Relaxed structures: I41/a BaMoO4(112) on P4mm PbTiO3(100)

1 cell of BaMoO4(112) on 4 of PbTiO3(100), with [11-1] along [010]; the film is strained by +4.6% and +4.6% in the plane and −3.5% along its normal. The learned potential PET-MAD placed the film on the substrate, for up to three pairs of terminations. DFT then relaxed up to 6 Å on each side of the interface, with the rest of the substrate held and the rest of the film rigid, and the same atoms of each slab alone.

The interface (12 Ba, 12 Mo, 108 O, 20 Pb and 20 Ti atoms), relaxed in r2SCAN+rVV10:
172
Lattice="7.7907 0 0 0 8.2659 0 0 0 51.2" pbc="T T F"
O 1.945 2.581 6.682
O 5.841 2.581 6.682
Pb 0.01 3.959 6.694
Pb 3.905 3.959 6.694
O 1.945 6.714 6.682
O 5.841 6.714 6.682
Pb 0.01 8.092 6.694
Pb 3.905 8.092 6.694
O 1.941 0.439 8.543
O 5.837 0.439 8.543
Ti 1.952 2.214 8.53
Ti 5.847 2.214 8.53
O 1.941 4.572 8.543
O 5.837 4.572 8.543
Ti 1.952 6.347 8.53
Ti 5.847 6.347 8.53
O 3.893 2.579 8.562
O 7.788 2.579 8.562
O 3.893 6.712 8.562
O 7.788 6.712 8.562
O 1.944 2.558 10.534
O 5.839 2.558 10.534
O 1.944 6.691 10.534
O 5.839 6.691 10.534
Pb 0.008 4.118 10.558
Pb 3.903 4.118 10.558
Pb 0.008 8.251 10.558
Pb 3.903 8.251 10.558
O 1.948 0.443 12.468
O 5.843 0.443 12.468
Ti 1.948 2.231 12.468
Ti 5.843 2.231 12.468
O 0 2.542 12.468
O 3.895 2.542 12.468
O 1.948 4.576 12.468
O 5.843 4.576 12.468
Ti 1.948 6.364 12.468
Ti 5.843 6.364 12.468
O 0 6.676 12.468
O 3.895 6.676 12.468
Pb 0 0.016 14.416
Pb 3.895 0.016 14.416
O 1.948 2.542 14.416
O 5.843 2.542 14.416
Pb 0 4.149 14.416
Pb 3.895 4.149 14.416
O 1.948 6.676 14.416
O 5.843 6.676 14.416
O 1.948 0.443 16.363
O 5.843 0.443 16.363
Ti 1.948 2.231 16.363
Ti 5.843 2.231 16.363
O 0 2.542 16.363
O 3.895 2.542 16.363
O 1.948 4.576 16.363
O 5.843 4.576 16.363
Ti 1.948 6.364 16.363
Ti 5.843 6.364 16.363
O 0 6.676 16.363
O 3.895 6.676 16.363
Pb 0 0.016 18.311
Pb 3.895 0.016 18.311
O 1.948 2.542 18.311
O 5.843 2.542 18.311
Pb 0 4.149 18.311
Pb 3.895 4.149 18.311
O 1.948 6.676 18.311
O 5.843 6.676 18.311
O 1.952 0.454 20.199
O 5.843 0.456 20.219
Ti 1.95 2.219 20.248
Ti 5.842 2.222 20.236
O 3.9 2.536 20.246
Ti 1.939 6.378 20.237
Ti 5.849 6.367 20.243
O 7.787 6.687 20.23
O 7.789 2.542 20.257
O 1.957 4.6 20.302
O 5.831 4.592 20.281
O 3.897 6.693 20.286
Pb 3.893 0.042 22.234
O 1.954 2.435 22.226
O 5.843 2.428 22.249
O 5.885 6.748 22.189
O 1.901 6.797 22.157
Pb 7.779 0.051 22.265
Pb 0.015 4.173 22.269
Pb 3.892 4.19 22.262
O 1.968 4.571 23.87
O 3.887 6.582 23.917
O 5.785 4.571 24.008
Ti 1.932 6.314 24.012
Ti 1.976 2.265 24.129
Ti 5.881 2.279 24.104
Ti 5.806 6.315 24.058
O 7.783 6.69 24.113
O 7.782 2.687 24.235
O 1.898 0.511 24.341
O 3.923 2.493 24.346
O 5.917 0.529 24.358
O 2.235 6.426 25.981
O 1.742 2.688 26.099
O 5.398 6.618 26.097
O 7.68 5.058 26.158
O 6.398 2.444 26.489
Ba 7.771 7.942 26.468
Mo 0.144 3.431 26.597
Ba 3.944 1.468 26.841
Mo 3.822 6.01 26.76
O 3.848 4.36 27.36
O 1.772 0.693 28.243
O 3.575 6.959 28.163
O 0.421 3.569 28.344
O 5.772 0.26 28.848
O 0.1 6.762 29.267
O 3.362 2.371 29.806
Ba 2.222 5.15 29.837
O 5.263 5.707 29.766
Mo 2.132 1.078 29.915
Ba 6.096 3.084 29.869
Mo 6.28 7.154 29.876
O 0.632 1.663 30.667
O 2.777 7.91 30.744
O 7.668 4.743 31.379
O 6.24 7.668 31.584
O 3.335 4.494 32.218
O 5.54 2.639 32.438
O 2.8 1.729 32.988
Ba 0.002 1.041 33.118
Mo 3.942 3.08 33.099
Mo 7.774 5.195 33.095
Ba 3.922 7.232 33.076
O 1.132 6.54 33.212
O 6.177 5.636 33.756
O 0.584 3.777 33.974
O 5.474 0.61 34.609
O 4.046 3.535 34.815
O 1.142 0.361 35.449
O 3.347 6.772 35.669
O 0.607 5.862 36.219
Mo 5.581 1.062 36.325
Ba 1.729 3.099 36.306
Ba 5.6 5.174 36.349
Mo 1.749 7.213 36.33
O 6.73 2.407 36.443
O 3.984 1.504 36.987
O 6.181 7.91 37.205
O 3.281 4.743 37.84
O 1.853 7.668 38.045
O 6.739 4.494 38.679
O 1.154 2.639 38.899
Ba 3.409 0.939 39.582
O 6.243 1.718 39.578
Mo 7.368 3.098 39.584
Mo 3.438 5.131 39.557
Ba 7.341 7.239 39.582
O 4.588 6.472 39.663
O 1.88 5.653 40.247
O 3.984 3.649 40.371
O 1.13 0.636 41.071
O 7.505 3.618 41.271
O 4.626 0.171 41.908
O 6.798 6.451 42.123
Ba 5.14 2.731 42.599
O 4.09 5.532 42.718
Mo 1.211 1.068 42.808
Ba 1.405 5.233 42.773
Mo 5.2 6.958 42.774
O 2.401 2.407 43.007
O 7.43 1.62 43.38
O 1.677 7.85 43.621
O 5.427 7.377 44.407

The strained slab of I41/a BaMoO4(112) alone (12 Ba, 12 Mo and 48 O atoms), relaxed in r2SCAN+rVV10:
72
Lattice="7.7907 0 0 0 8.2659 0 0 0 33.6" pbc="T T F"
O 4.058 5.115 7.11
O 7.765 4.614 7.916
O 2.02 2.588 8.141
O 7.045 1.807 8.536
Mo 0.454 3.137 8.729
Ba 0.258 7.221 8.741
Mo 4.264 5.503 8.755
O 5.383 6.92 8.847
Ba 4.305 1.47 8.924
O 2.659 6.006 9.393
O 4.824 4.015 9.616
O 1.945 0.583 10.252
O 0.551 3.567 10.465
O 5.477 0.554 11.146
O 7.583 6.813 11.269
O 4.868 5.995 11.846
Mo 2.097 1.098 11.939
O 3.238 2.463 11.94
Ba 6.055 3.253 11.937
Ba 2.121 5.231 11.936
Mo 6.02 7.333 11.955
O 0.528 1.568 12.632
O 2.718 7.959 12.834
O 7.608 4.792 13.468
O 6.18 7.717 13.674
O 3.275 4.542 14.308
O 5.481 2.688 14.528
O 2.74 1.777 15.078
Ba 7.733 1.089 15.208
Mo 3.883 3.129 15.189
Mo 7.715 5.243 15.184
Ba 3.863 7.281 15.166
O 1.073 6.589 15.302
O 6.118 5.685 15.846
O 0.524 3.826 16.064
O 5.415 0.659 16.699
O 3.987 3.584 16.904
O 1.082 0.409 17.539
O 3.288 6.821 17.758
O 0.547 5.91 18.308
Mo 5.522 1.11 18.415
Ba 1.669 3.148 18.396
Ba 5.54 5.222 18.439
Mo 1.69 7.261 18.419
O 6.67 2.456 18.532
O 3.925 1.552 19.076
O 6.122 7.959 19.294
O 3.222 4.792 19.929
O 1.794 7.717 20.135
O 6.68 4.542 20.769
O 1.095 2.688 20.989
Mo 3.379 5.18 21.647
Ba 3.349 0.988 21.671
O 6.183 1.766 21.668
Mo 7.308 3.146 21.673
Ba 7.282 7.287 21.671
O 4.528 6.521 21.753
O 1.82 5.702 22.337
O 3.925 3.697 22.46
O 1.07 0.685 23.161
O 7.446 3.667 23.36
O 4.566 0.22 23.998
O 6.739 6.5 24.212
Ba 5.081 2.779 24.689
O 4.03 5.58 24.807
Mo 1.151 1.117 24.898
Ba 1.345 5.282 24.863
Mo 5.14 7.007 24.864
O 2.342 2.456 25.097
O 7.371 1.669 25.469
O 1.617 7.899 25.711
O 5.368 7.426 26.496

The interface (12 Ba, 12 Mo, 108 O, 20 Pb and 20 Ti atoms), relaxed in r2SCAN+rVV10:
172
Lattice="7.7907 0 0 0 8.2659 0 0 0 51.84" pbc="T T F"
O 0.003 2.51 6.741
O 3.898 2.51 6.741
O 0.003 6.643 6.741
O 3.898 6.643 6.741
O 1.948 0.468 6.851
O 5.844 0.468 6.851
Ti 1.945 2.236 6.93
Ti 5.841 2.236 6.93
O 1.948 4.601 6.851
O 5.844 4.601 6.851
Ti 1.945 6.369 6.93
Ti 5.841 6.369 6.93
Pb 0 0.076 8.595
Pb 3.895 0.076 8.595
Pb 0 4.209 8.595
Pb 3.895 4.209 8.595
O 1.948 2.512 8.739
O 5.843 2.512 8.739
O 1.948 6.645 8.739
O 5.843 6.645 8.739
O 1.946 0.462 10.705
O 5.841 0.462 10.705
Ti 1.941 2.227 10.725
Ti 5.837 2.227 10.725
O 0.001 2.549 10.702
O 3.896 2.549 10.702
O 1.946 4.594 10.705
O 5.841 4.594 10.705
Ti 1.941 6.36 10.725
Ti 5.837 6.36 10.725
O 0.001 6.682 10.702
O 3.896 6.682 10.702
Pb 0 0.016 12.639
Pb 3.895 0.016 12.639
O 1.948 2.542 12.639
O 5.843 2.542 12.639
Pb 0 4.149 12.639
Pb 3.895 4.149 12.639
O 1.948 6.676 12.639
O 5.843 6.676 12.639
O 1.948 0.443 14.586
O 5.843 0.443 14.586
Ti 1.948 2.231 14.586
Ti 5.843 2.231 14.586
O 0 2.542 14.586
O 3.895 2.542 14.586
O 1.948 4.576 14.586
O 5.843 4.576 14.586
Ti 1.948 6.364 14.586
Ti 5.843 6.364 14.586
O 0 6.676 14.586
O 3.895 6.676 14.586
Pb 0 0.016 16.534
Pb 3.895 0.016 16.534
O 1.948 2.542 16.534
O 5.843 2.542 16.534
Pb 0 4.149 16.534
Pb 3.895 4.149 16.534
O 1.948 6.676 16.534
O 5.843 6.676 16.534
O 1.948 0.443 18.482
O 5.843 0.443 18.482
Ti 1.948 2.231 18.482
Ti 5.843 2.231 18.482
O 0 2.542 18.482
O 3.895 2.542 18.482
O 1.948 4.576 18.482
O 5.843 4.576 18.482
Ti 1.948 6.364 18.482
Ti 5.843 6.364 18.482
O 0 6.676 18.482
O 3.895 6.676 18.482
Pb 0.014 0.001 20.386
Pb 3.905 0.005 20.382
O 1.937 2.588 20.405
O 5.842 2.563 20.411
Pb 0.015 4.114 20.396
Pb 3.91 4.113 20.388
O 1.934 6.67 20.427
O 5.851 6.663 20.431
O 2.007 0.412 22.295
O 3.896 2.587 22.334
O 5.769 0.444 22.39
Ti 1.977 2.186 22.408
O 7.783 2.512 22.379
O 5.871 4.544 22.444
Ti 5.855 6.327 22.395
Ti 1.966 6.434 22.45
O 3.904 6.66 22.391
O 7.778 6.762 22.406
Ti 5.866 2.239 22.454
O 1.852 4.622 22.527
O 1.946 2.461 24.242
Pb 0.232 4.069 24.235
Pb 3.968 4.066 24.237
Pb 4.033 8.236 24.159
O 5.759 2.428 24.349
O 5.83 6.741 24.266
O 1.94 6.882 24.282
Pb 7.745 8.129 24.256
O 2.03 4.64 25.974
O 5.475 4.726 26.51
O 7.587 6.77 26.618
O 4.791 7.601 27.011
Ba 5.904 2.127 27.137
Mo 5.988 6.269 27.193
Ba 2.085 7.895 27.364
O 3.283 2.618 27.498
Mo 2.146 3.997 27.572
O 0.497 3.45 27.985
O 2.598 5.492 28.461
O 7.595 0.57 28.754
O 6.128 5.934 28.93
O 3.309 0.621 29.655
O 5.402 2.636 29.798
O 2.646 3.422 30.293
Mo 7.699 0.124 30.469
Mo 3.836 2.117 30.459
Ba 7.67 4.241 30.496
Ba 3.892 6.324 30.533
O 1.022 7.018 30.563
O 6.116 7.935 31.148
O 0.509 1.542 31.362
O 5.399 4.709 31.996
O 3.971 1.784 32.202
O 1.067 4.958 32.836
O 3.272 6.812 33.056
O 0.532 7.723 33.606
Ba 5.525 0.145 33.736
Ba 1.654 2.219 33.694
Mo 5.506 4.257 33.713
Mo 1.674 6.372 33.717
O 6.654 2.912 33.83
O 3.909 3.815 34.374
O 6.106 5.675 34.592
O 3.206 0.576 35.227
O 1.778 5.916 35.432
O 6.664 0.825 36.067
O 1.079 2.679 36.286
O 6.129 3.59 36.837
Mo 3.313 0.124 36.943
Mo 7.271 2.239 36.947
Ba 7.251 6.352 36.924
Ba 3.332 4.278 36.967
O 4.461 7.045 37.06
O 1.716 7.948 37.605
O 3.913 1.542 37.823
O 1.013 4.709 38.457
O 7.376 1.784 38.663
O 4.471 4.958 39.297
O 6.676 6.812 39.517
Ba 1.14 0.247 40.199
Ba 5.073 2.213 40.2
Mo 1.17 4.32 40.175
Mo 5.1 6.354 40.201
O 3.974 7.734 40.196
O 2.32 2.98 40.281
O 7.402 3.799 40.865
O 1.716 5.803 40.989
O 6.652 0.55 41.689
O 5.237 5.834 41.888
O 2.358 1.015 42.526
O 4.53 3.001 42.74
Ba 2.872 6.721 43.217
O 1.822 3.92 43.335
Mo 6.733 0.118 43.426
Mo 2.932 2.493 43.392
Ba 6.927 4.219 43.391
O 0.133 7.045 43.625
O 5.162 7.831 43.997
O 7.199 1.601 44.239
O 3.159 2.075 45.025
